Relaxed structures from a DFT study of an O vacancy near the interface of amorphous HfO2 on amorphous In3GaZn2O8

They can include metastable forms and reference structures, such as a clean host or a free molecule. Learned potentials proposed many of the starting structures, and made any amorphous part.

A periodic cell (Ga10Hf40In30O159Zn20), relaxed in r2SCAN:
259
Lattice="11 0 0 0 11 0 0 0 26.6804" pbc="T T T"
O 4.32 5.726 0.323
In 1.731 9.24 0.267
O 5.041 10.997 0.505
Ga 0.826 4.075 0.713
O 3.484 8.248 0.721
In 9.613 1.824 0.921
O 10.493 5.369 0.873
Zn 4.988 1.855 1.111
O 0.447 7.718 1.081
O 6.971 5.321 1.413
Zn 6.909 7.417 1.432
O 7.399 9.623 1.464
O 8.872 7.331 1.569
O 0.552 2.605 1.845
In 9.625 9.371 1.787
O 0.702 10.148 1.901
In 1.813 0.925 2.042
O 1.932 4.991 2.017
In 4.842 9.504 1.965
In 3.665 6.488 2.114
Zn 7.207 0.416 2.205
In 8.86 5.256 2.289
O 9.229 0.379 2.428
O 6.417 2.274 2.436
Zn 5.899 4.11 2.425
Ga 0.747 6.433 2.391
O 3.533 2.101 2.503
O 9.108 3.191 2.707
O 5.382 7.601 2.764
O 3.108 10.368 2.964
Zn 3.002 3.779 3.317
O 2.122 7.291 3.314
O 4.576 4.991 3.474
O 5.769 10.733 3.513
O 10.548 5.808 3.645
In 1.576 9.199 3.802
Zn 4.184 0.793 3.904
Zn 7.717 2.409 3.895
In 10.936 3.46 3.888
O 10.306 9.046 3.896
O 0.669 1.296 4.092
O 7.939 5.587 4.223
In 9.973 0.11 4.465
In 5.79 6.553 4.657
In 9.279 7.334 4.661
O 7.322 8.045 4.833
O 8.031 0.684 4.865
O 1.858 3.69 4.925
In 6.698 9.912 5.218
O 3.39 1.055 5.635
O 7.102 3.084 5.62
O 9.861 3.618 5.681
Ga 8.137 4.619 5.833
O 3.885 6.808 5.752
O 1.939 9.133 5.878
In 1.468 1.637 6.006
In 2.631 5.195 6.229
O 6.357 5.451 6.34
O 4.844 9.543 6.277
O 10.77 0.173 6.464
O 9.96 7.915 6.545
Ga 3.447 8.348 6.646
Zn 5.522 3.549 6.814
Ga 4.364 0.217 6.927
In 7.693 1.42 6.87
Zn 0.307 9.258 6.888
O 7.59 10.324 7.08
O 5.627 1.538 7.257
O 3.825 4.122 7.5
O 8.82 5.28 7.488
O 1.033 5.513 7.484
In 10.597 3.974 7.7
Ga 9.236 7.026 7.931
O 0.949 2.23 7.976
Zn 6.491 6.016 8.118
O 9.034 2.291 8.18
O 3.018 8.034 8.479
In 10.388 0.619 8.553
O 7.636 7.534 8.744
O 3.967 10.898 8.666
O 6.339 3.957 8.766
O 0.531 9.793 8.798
Zn 1.47 6.699 8.971
In 7.232 9.663 8.959
Zn 5.318 1.336 9.263
O 10.465 7.045 9.327
Zn 2.063 2.128 9.528
In 4.341 4.45 9.532
In 2.463 9.841 9.642
O 7.028 0.706 9.699
In 8.068 3.516 9.73
O 5.427 6.307 9.74
O 10.1 4.282 9.825
O 9.149 10.031 9.755
O 3.975 2.467 9.946
O 2.724 5.738 10.239
Ga 10.523 8.824 10.295
O 10.399 1.252 10.539
In 3.929 7.43 10.595
O 6.189 9.033 10.714
O 2.208 0.561 10.785
Ga 9.829 5.963 10.816
O 1.317 8.113 10.755
In 7.034 7.107 11.005
In 8.475 0.595 11.207
O 1.628 3.069 11.24
O 8.042 5.297 11.172
O 9.121 7.725 11.353
O 3.571 9.255 11.496
O 8.408 2.701 11.689
In 10.58 3.079 11.656
Ga 5.19 10.115 11.823
Zn 0.689 0.426 11.918
In 3.558 1.968 11.986
O 4.047 4.103 12.114
In 2.069 4.908 12.098
O 10.787 9.724 12.145
O 10.89 5.305 12.197
O 5.403 0.903 12.268
O 5.305 6.856 12.446
In 1.337 8.367 12.847
Zn 8.098 4.242 12.91
O 7.849 10.571 12.891
O 10.764 1.565 13.207
Ga 5.007 5.182 13.202
In 9.124 8.829 13.169
O 2.26 6.526 13.459
O 2.604 1.014 13.595
O 6.421 4.176 13.749
O 5.197 9.825 13.722
O 1.239 3.935 13.957
O 7.683 7.639 14.007
O 10.669 7.575 13.957
Zn 5.828 7.967 14.032
Hf 6.371 0.438 14.251
O 9.292 4.589 14.387
Hf 0.076 5.653 14.406
Zn 3.352 10.406 14.402
Hf 1.209 2.088 14.707
O 2.267 8.793 14.719
Zn 9.85 0.74 14.8
O 4.354 5.353 14.96
O 5.207 1.961 15.061
O 8.11 0.412 15.336
Hf 3.111 6.973 15.401
O 0.528 10.945 15.385
Zn 8.319 6.738 15.547
O 10.478 2.424 15.745
Hf 5.843 3.931 15.725
O 4.877 7.992 15.7
O 1.522 5.846 15.965
O 2.492 2.44 16.232
O 5.875 10.8 16.178
O 7.515 2.801 16.302
O 10.02 5.981 16.256
O 3.13 10.768 16.335
Hf 9.274 3.897 16.414
O 6.979 5.466 16.357
Hf 1.38 9.745 16.697
Hf 4.354 1.272 16.85
O 7.644 7.972 17.015
Hf 5.808 8.955 17.215
Hf 7.792 0.932 17.301
O 4.73 3.433 17.322
O 2.508 7.857 17.32
O 10.806 8.315 17.38
O 0.109 4.129 17.626
O 9.485 10.703 17.629
Hf 0.637 6.448 17.721
Hf 1.982 3.343 17.926
O 8.61 4.65 18.197
O 5.957 1.301 18.305
O 9.198 2.075 18.273
Hf 7.078 6.035 18.336
Hf 9.036 8.828 18.322
O 5.315 7.404 18.429
O 4.502 9.914 18.535
O 7.232 10.051 18.513
O 1.289 10.681 18.483
O 3.365 1.931 18.673
O 2.185 5.183 18.753
O 0.878 2.133 19.117
Hf 10.469 0.568 19.238
Hf 5.247 3.031 19.441
Hf 10.02 3.678 19.443
O 5.979 4.852 19.355
Hf 3.596 8.159 19.373
O 10.66 5.875 19.518
O 8.347 7.203 19.469
O 1.466 7.713 19.73
O 10.001 9.505 19.985
Hf 5.907 10.721 20.043
Hf 2.502 0.683 20.076
O 6.82 2.452 20.506
O 4.514 1.046 20.716
O 9.816 1.94 20.713
O 8.685 4.512 20.717
Hf 1.514 5.776 20.665
O 3.615 6.604 20.668
O 2.718 9.707 20.717
O 5.097 9.058 20.918
O 0.639 0.184 21
O 0.471 3.993 21.033
O 4.275 3.702 21.127
Hf 9.282 6.351 21.146
Hf 0.701 9.079 21.188
O 7.348 10.679 21.379
O 2.294 1.931 21.699
O 0.092 6.979 21.885
Hf 7.485 3.486 22.006
Hf 0.313 2.139 22.086
O 8.014 7.613 22.078
Hf 4.394 5.497 22.214
O 6.402 5.199 22.385
O 2.256 5.631 22.541
Hf 4.143 2.15 22.644
Hf 3.91 9.13 22.591
Hf 8.21 9.527 22.651
O 1.963 8.561 22.804
O 10.224 9.398 22.778
O 4.182 0.031 23.103
O 8.844 5.359 23.067
O 6.181 2.351 23.246
O 8.895 2.604 23.272
O 4.813 7.364 23.273
O 4.034 4.049 23.611
O 0.604 0.667 23.715
O 0.437 3.249 23.798
Hf 7.247 6.585 23.805
Hf 1.348 6.871 23.83
O 7.282 8.645 24.249
O 8.618 10.912 24.238
O 3.211 1.837 24.547
Hf 9.718 4.194 24.535
Hf 7.516 1.685 24.672
Hf 10.509 10.239 24.685
O 3.742 9.191 24.849
O 6.126 0.168 24.907
O 10.926 5.899 24.881
O 5.746 5.772 24.997
O 2.798 6.3 25.042
O 0.585 8.495 25.224
Hf 4.115 0.115 25.259
Hf 1.172 1.879 25.268
O 8.026 3.496 25.479
O 8.404 6.25 25.477
Hf 3.86 4.301 25.584
Hf 4.481 7.371 25.596
Hf 7.28 9.87 26.061
O 10.835 0.55 26.187
O 10.585 3.105 26.156
O 9.288 9.133 26.202
O 2.156 3.518 26.253
Zn 6.745 4.664 26.305
Hf 10.036 7.103 26.334
O 5.263 3.123 26.367
O 2.372 0.308 26.494
O 6.056 8.261 26.523
O 7.917 0.936 26.623

A periodic cell (Ga10Hf40In30O159Zn20, charge +2), relaxed in r2SCAN:
259
Lattice="11 0 0 0 11 0 0 0 26.6804" pbc="T T T"
O 7.871 0.951 0.057
O 4.308 5.681 0.328
In 1.654 9.252 0.274
O 4.981 0.016 0.506
Ga 0.791 4.057 0.727
O 3.361 8.165 0.697
O 10.497 5.385 0.938
In 9.533 1.84 1.01
Zn 4.915 1.876 1.019
O 0.362 7.782 1.154
O 6.953 5.281 1.421
Zn 6.889 7.379 1.427
O 7.497 9.614 1.414
O 8.831 7.293 1.624
In 4.759 9.378 1.811
In 9.558 9.358 1.833
O 0.434 2.614 1.903
O 0.545 10.238 1.907
In 1.76 0.948 1.959
Zn 7.049 0.384 2.117
O 1.892 4.952 2.054
In 3.616 6.423 2.111
Zn 5.815 4.09 2.336
In 8.819 5.225 2.328
O 3.446 2.135 2.377
Ga 0.698 6.41 2.375
O 6.232 2.222 2.534
O 5.35 7.509 2.741
O 8.984 0.416 2.784
O 8.97 3.159 2.828
O 3.023 10.361 2.802
O 2.078 7.263 3.311
O 5.703 10.474 3.325
Zn 2.985 3.736 3.351
O 4.555 4.94 3.506
Zn 4.27 0.759 3.597
O 10.529 5.804 3.67
In 1.539 9.192 3.688
In 10.895 3.487 3.902
O 10.292 9.052 3.912
O 0.7 1.337 4.126
Zn 7.395 2.391 4.069
O 7.948 5.589 4.277
In 10.054 0.112 4.507
In 5.795 6.519 4.623
In 9.308 7.321 4.685
O 7.344 8.027 4.779
O 1.856 3.774 4.952
In 6.655 9.816 5.213
O 6.531 0.878 5.269
O 3.499 1.31 5.325
O 9.943 3.691 5.709
O 3.888 6.972 5.662
O 1.888 9.319 5.735
O 7.232 3.148 5.85
Ga 8.221 4.684 5.905
In 1.594 1.75 5.956
In 2.681 5.334 6.213
Ga 4.852 0.648 6.3
O 4.789 9.792 6.324
O 10.678 0.193 6.443
O 6.38 5.584 6.39
O 9.959 7.978 6.544
Ga 3.403 8.547 6.509
Zn 5.607 3.734 6.94
Zn 0.357 9.271 6.922
O 7.618 10.325 7.124
In 7.549 1.427 7.207
O 3.874 4.309 7.513
O 8.905 5.366 7.499
O 1.093 5.569 7.475
O 5.447 1.752 7.577
In 10.668 4.039 7.71
O 1.048 2.23 7.905
Ga 9.209 7.125 7.955
O 9.146 2.381 8.137
Zn 6.362 6.189 8.181
O 2.899 8.157 8.242
In 10.416 0.634 8.535
O 6.39 4.172 8.836
O 7.597 7.616 8.754
O 0.65 9.88 8.775
Zn 1.553 6.773 8.966
In 7.092 9.739 9.054
O 10.5 7.104 9.281
Zn 5.327 1.263 9.49
Zn 2.084 2.142 9.525
O 7.252 1.016 9.554
In 4.361 4.523 9.582
O 4.881 10.35 9.6
In 8.118 3.548 9.72
In 2.696 9.701 9.676
O 9.178 10.069 9.679
O 10.171 4.319 9.813
O 3.99 2.518 9.94
O 5.324 6.493 9.857
Ga 10.591 8.88 10.243
O 2.686 5.701 10.264
O 10.5 1.281 10.497
O 2.35 0.503 10.636
O 1.398 8.117 10.686
Ga 9.897 6.004 10.795
In 7.089 7.138 11.014
O 6.702 9.169 11.117
In 8.57 0.61 11.173
O 8.102 5.334 11.158
In 3.842 7.186 11.218
O 1.669 2.995 11.268
O 9.237 7.744 11.329
In 10.605 3.089 11.647
Ga 5.193 10.15 11.583
O 8.468 2.732 11.66
O 3.587 9.163 11.689
Zn 0.838 0.462 11.858
In 3.635 1.981 11.993
O 4.095 4.138 12.111
O 10.892 9.757 12.073
O 5.483 0.929 12.184
In 2.068 4.834 12.154
O 10.921 5.293 12.191
O 5.504 6.797 12.572
In 1.395 8.396 12.809
Zn 8.076 4.246 12.88
O 8.131 10.781 12.996
O 10.814 1.56 13.147
In 9.202 8.879 13.111
O 2.665 6.648 13.171
Ga 5.047 5.144 13.29
O 2.587 0.98 13.513
O 5.267 9.903 13.669
O 6.435 4.084 13.78
O 10.759 7.545 13.867
O 1.24 3.958 13.974
Zn 5.939 8.1 14.023
O 7.792 7.759 14.056
Hf 6.41 0.467 14.23
Zn 3.421 10.392 14.346
O 9.236 4.589 14.383
Hf 10.991 5.626 14.398
Zn 9.791 0.737 14.668
Hf 1.188 2.049 14.707
O 2.281 8.791 14.699
O 4.356 5.33 15.011
O 5.194 1.944 15.058
O 8.11 0.398 15.399
Hf 3.177 7.024 15.385
O 0.504 10.963 15.357
Zn 8.303 6.757 15.567
O 10.444 2.433 15.669
O 4.932 8.021 15.672
Hf 5.845 3.902 15.765
O 1.505 5.955 15.836
O 2.476 2.409 16.221
O 5.883 10.802 16.185
O 7.499 2.786 16.341
O 10.003 5.971 16.25
O 3.128 10.752 16.285
Hf 9.253 3.88 16.423
O 6.991 5.451 16.36
Hf 1.373 9.76 16.665
Hf 4.361 1.23 16.85
O 7.649 7.958 17.047
Hf 5.829 8.968 17.225
Hf 7.801 0.914 17.325
O 4.701 3.406 17.336
O 2.544 7.854 17.304
O 10.822 8.303 17.365
O 0.134 4.126 17.585
Hf 0.654 6.432 17.669
O 9.498 10.689 17.656
Hf 2.008 3.324 17.917
O 8.622 4.649 18.21
O 5.957 1.285 18.324
O 9.237 2.083 18.253
Hf 7.077 6.033 18.341
Hf 9.059 8.815 18.33
O 5.314 7.402 18.421
O 4.5 9.922 18.537
O 7.242 10.041 18.533
O 1.301 10.685 18.466
O 3.366 1.898 18.672
O 2.186 5.19 18.714
O 0.887 2.143 19.124
Hf 10.485 0.568 19.236
Hf 5.244 3.009 19.44
Hf 10.043 3.681 19.433
O 5.986 4.828 19.351
Hf 3.595 8.156 19.352
O 10.671 5.876 19.502
O 8.343 7.195 19.487
O 1.471 7.72 19.729
O 10.016 9.489 19.995
Hf 2.507 0.67 20.08
Hf 5.915 10.722 20.054
O 6.817 2.426 20.517
Hf 1.518 5.782 20.638
O 3.614 6.592 20.646
O 4.512 1.04 20.732
O 9.82 1.945 20.713
O 8.707 4.5 20.736
O 2.716 9.698 20.729
O 5.099 9.059 20.928
O 0.641 0.182 21.005
O 0.484 3.994 21.036
O 4.27 3.687 21.126
Hf 9.284 6.348 21.135
Hf 0.697 9.074 21.191
O 7.349 10.677 21.404
O 2.293 1.921 21.713
O 0.088 6.979 21.888
Hf 7.487 3.47 21.998
Hf 0.317 2.143 22.076
O 8.016 7.608 22.101
Hf 4.385 5.488 22.19
O 6.397 5.187 22.39
O 2.252 5.635 22.531
Hf 4.133 2.148 22.645
Hf 3.894 9.129 22.58
Hf 8.178 9.518 22.682
O 1.945 8.559 22.824
O 10.189 9.406 22.804
O 4.174 0.031 23.118
O 8.844 5.354 23.09
O 6.176 2.352 23.27
O 8.869 2.59 23.301
O 4.762 7.349 23.274
O 4.024 4.051 23.609
O 0.578 0.658 23.736
O 0.416 3.241 23.817
Hf 7.247 6.561 23.792
Hf 1.328 6.857 23.814
O 7.218 8.616 24.281
O 8.569 10.892 24.307
Hf 9.705 4.185 24.544
O 3.19 1.849 24.574
Hf 7.486 1.706 24.694
Hf 10.484 10.232 24.698
O 10.913 5.895 24.911
O 3.729 9.182 24.857
O 6.108 0.184 24.951
O 5.742 5.8 25.004
O 2.774 6.262 25.054
Hf 4.089 0.108 25.247
O 0.568 8.485 25.244
Hf 1.122 1.878 25.275
O 8.028 3.488 25.523
O 8.379 6.25 25.511
Hf 3.812 4.275 25.573
Hf 4.442 7.347 25.56
Hf 7.276 9.846 26.041
O 10.764 0.572 26.221
O 10.557 3.116 26.2
O 9.276 9.098 26.192
O 5.281 3.143 26.34
O 2.141 3.47 26.313
Zn 6.74 4.69 26.281
Hf 10.011 7.099 26.345
O 2.311 0.283 26.491
O 5.94 8.326 26.624

A periodic cell (Ga10Hf40In30O159Zn20, charge +1, net moment 1 μB), relaxed in r2SCAN:
259
Lattice="11 0 0 0 11 0 0 0 26.6804" pbc="T T T"
O 4.321 5.736 0.338
In 1.727 9.245 0.267
O 5.037 0.009 0.526
Ga 0.832 4.077 0.72
O 3.476 8.255 0.74
In 9.619 1.827 0.924
O 10.508 5.381 0.899
Zn 4.978 1.865 1.118
O 0.435 7.739 1.1
O 6.973 5.33 1.424
Zn 6.91 7.423 1.442
O 7.402 9.622 1.477
O 8.873 7.335 1.605
In 9.625 9.379 1.79
O 0.557 2.614 1.866
O 0.703 10.159 1.917
In 1.823 0.929 2.028
O 1.933 4.992 2.033
In 4.843 9.505 1.968
In 3.66 6.497 2.123
Zn 7.198 0.434 2.164
In 8.859 5.256 2.297
O 9.226 0.387 2.438
O 6.41 2.285 2.45
Zn 5.887 4.118 2.41
Ga 0.738 6.432 2.39
O 3.531 2.105 2.521
O 9.11 3.195 2.725
O 5.378 7.605 2.783
O 3.108 10.373 2.974
Zn 3.002 3.786 3.32
O 2.111 7.288 3.324
O 4.577 4.994 3.483
O 5.771 10.746 3.514
O 10.55 5.81 3.659
In 1.573 9.199 3.789
Zn 4.179 0.791 3.913
Zn 7.709 2.402 3.901
In 10.941 3.468 3.889
O 10.306 9.06 3.91
O 0.664 1.304 4.103
O 7.947 5.592 4.237
In 9.969 0.121 4.463
In 5.791 6.55 4.661
In 9.277 7.34 4.653
O 7.321 8.046 4.845
O 8.032 0.683 4.88
O 1.862 3.692 4.936
In 6.693 9.914 5.208
O 3.381 1.057 5.646
O 7.113 3.082 5.633
O 9.874 3.611 5.685
Ga 8.143 4.616 5.837
O 3.879 6.806 5.755
O 1.928 9.136 5.866
In 1.461 1.636 6.007
In 2.64 5.191 6.241
O 6.356 5.45 6.343
O 4.829 9.546 6.256
O 10.762 0.174 6.466
O 9.958 7.91 6.54
Ga 3.435 8.351 6.636
Zn 5.53 3.55 6.829
Ga 4.366 0.215 6.928
In 7.69 1.413 6.883
Zn 0.301 9.255 6.883
O 7.564 10.319 7.081
O 5.624 1.539 7.256
O 3.835 4.128 7.515
O 8.827 5.279 7.484
O 1.037 5.505 7.486
In 10.597 3.973 7.703
Ga 9.237 7.024 7.929
O 0.954 2.23 7.969
Zn 6.483 6.019 8.12
O 9.041 2.287 8.176
O 3.008 8.031 8.464
In 10.393 0.617 8.558
O 7.637 7.532 8.739
O 3.982 10.882 8.666
O 6.346 3.956 8.772
O 0.538 9.794 8.787
Zn 1.473 6.698 8.972
In 7.24 9.658 8.963
Zn 5.323 1.325 9.27
O 10.469 7.045 9.321
Zn 2.06 2.127 9.528
In 4.35 4.444 9.556
In 2.469 9.833 9.64
O 7.044 0.711 9.688
In 8.075 3.514 9.732
O 5.425 6.309 9.741
O 9.159 10.033 9.742
O 10.102 4.279 9.819
O 3.975 2.457 9.937
O 2.724 5.736 10.237
Ga 10.527 8.824 10.294
O 10.403 1.255 10.537
In 3.925 7.417 10.615
O 6.207 9.034 10.716
O 2.203 0.556 10.773
Ga 9.83 5.962 10.812
O 1.323 8.116 10.752
In 7.034 7.104 11.013
In 8.483 0.595 11.21
O 1.63 3.068 11.233
O 8.044 5.296 11.166
O 9.122 7.726 11.344
O 3.587 9.255 11.477
O 8.411 2.701 11.683
In 10.584 3.079 11.667
Ga 5.202 10.11 11.826
Zn 0.696 0.426 11.925
In 3.559 1.963 11.982
O 4.057 4.106 12.088
In 2.069 4.902 12.103
O 10.786 9.722 12.135
O 10.889 5.301 12.188
O 5.404 0.9 12.253
O 5.303 6.857 12.441
In 1.329 8.362 12.849
Zn 8.095 4.24 12.911
O 7.848 10.566 12.883
O 10.758 1.56 13.205
Ga 5.005 5.18 13.201
In 9.121 8.827 13.166
O 2.268 6.528 13.444
O 2.597 1.008 13.582
O 6.417 4.171 13.743
O 5.198 9.825 13.719
O 1.235 3.929 13.947
O 10.663 7.569 13.946
O 7.68 7.626 13.991
Zn 5.827 7.967 14.039
Hf 6.37 0.441 14.258
O 9.293 4.578 14.381
Hf 0.068 5.646 14.406
Zn 3.351 10.407 14.407
Hf 1.208 2.082 14.712
O 2.268 8.792 14.708
Zn 9.85 0.738 14.812
O 4.349 5.352 14.952
O 5.2 1.959 15.056
O 8.107 0.406 15.334
Hf 3.108 6.976 15.4
O 0.531 10.945 15.382
Zn 8.31 6.741 15.549
O 10.479 2.426 15.744
Hf 5.841 3.929 15.725
O 4.874 7.992 15.7
O 1.515 5.848 15.957
O 2.49 2.442 16.233
O 5.872 10.801 16.179
O 7.512 2.796 16.297
O 10.012 5.978 16.251
O 3.126 10.767 16.335
Hf 9.269 3.895 16.419
O 6.977 5.463 16.356
Hf 1.376 9.744 16.706
Hf 4.351 1.273 16.855
O 7.64 7.973 17.015
Hf 5.803 8.955 17.22
Hf 7.789 0.93 17.305
O 4.733 3.43 17.322
O 2.499 7.86 17.313
O 10.8 8.313 17.381
O 0.103 4.131 17.628
O 9.482 10.703 17.632
Hf 0.632 6.447 17.72
Hf 1.975 3.343 17.929
O 8.604 4.65 18.201
O 5.955 1.301 18.309
O 9.194 2.078 18.274
Hf 7.072 6.034 18.339
Hf 9.032 8.828 18.326
O 5.31 7.404 18.431
O 4.497 9.916 18.539
O 7.227 10.051 18.516
O 1.286 10.683 18.486
O 3.361 1.933 18.676
O 2.18 5.183 18.754
O 0.873 2.136 19.122
Hf 10.464 0.57 19.243
Hf 5.244 3.031 19.445
Hf 10.015 3.681 19.448
O 5.977 4.851 19.362
Hf 3.597 8.16 19.384
O 10.657 5.879 19.522
O 8.34 7.203 19.473
O 1.467 7.715 19.734
O 10 9.505 19.988
Hf 5.903 10.721 20.048
Hf 2.498 0.685 20.081
O 6.815 2.448 20.514
O 4.509 1.045 20.723
O 9.81 1.944 20.718
O 8.683 4.516 20.729
Hf 1.511 5.779 20.668
O 3.612 6.602 20.674
O 2.712 9.711 20.727
O 5.088 9.056 20.922
O 0.634 0.188 21.005
O 0.468 3.994 21.039
O 4.277 3.701 21.137
Hf 9.277 6.356 21.149
Hf 0.697 9.081 21.193
O 7.34 10.676 21.388
O 2.292 1.932 21.708
O 0.089 6.983 21.89
Hf 7.48 3.485 22.01
Hf 0.311 2.143 22.087
O 8.009 7.616 22.089
Hf 4.391 5.495 22.221
O 6.4 5.2 22.397
O 2.252 5.631 22.549
Hf 3.904 9.134 22.597
Hf 4.141 2.149 22.651
Hf 8.203 9.529 22.663
O 1.957 8.564 22.814
O 10.216 9.403 22.788
O 4.187 0.031 23.116
O 8.845 5.367 23.083
O 6.18 2.352 23.262
O 8.888 2.607 23.284
O 4.804 7.369 23.287
O 4.031 4.049 23.622
O 0.603 0.667 23.724
O 0.433 3.248 23.808
Hf 7.246 6.585 23.812
Hf 1.346 6.871 23.833
O 7.278 8.643 24.266
O 8.611 10.913 24.259
Hf 9.716 4.196 24.539
O 3.207 1.834 24.558
Hf 7.513 1.691 24.684
Hf 10.508 10.243 24.689
O 6.124 0.171 24.928
O 10.924 5.902 24.896
O 3.728 9.196 24.868
O 5.743 5.778 25.008
O 2.795 6.302 25.057
O 0.58 8.497 25.236
Hf 4.115 0.117 25.269
Hf 1.172 1.886 25.269
O 8.034 3.494 25.502
O 8.399 6.255 25.5
Hf 3.861 4.311 25.594
Hf 4.476 7.377 25.602
Hf 7.281 9.867 26.067
O 10.835 0.557 26.198
O 10.591 3.117 26.174
O 9.289 9.135 26.219
O 2.164 3.515 26.269
Zn 6.755 4.678 26.308
Hf 10.036 7.107 26.341
O 5.265 3.14 26.39
O 2.373 0.315 26.519
O 6.042 8.274 26.547
O 7.91 0.939 26.651
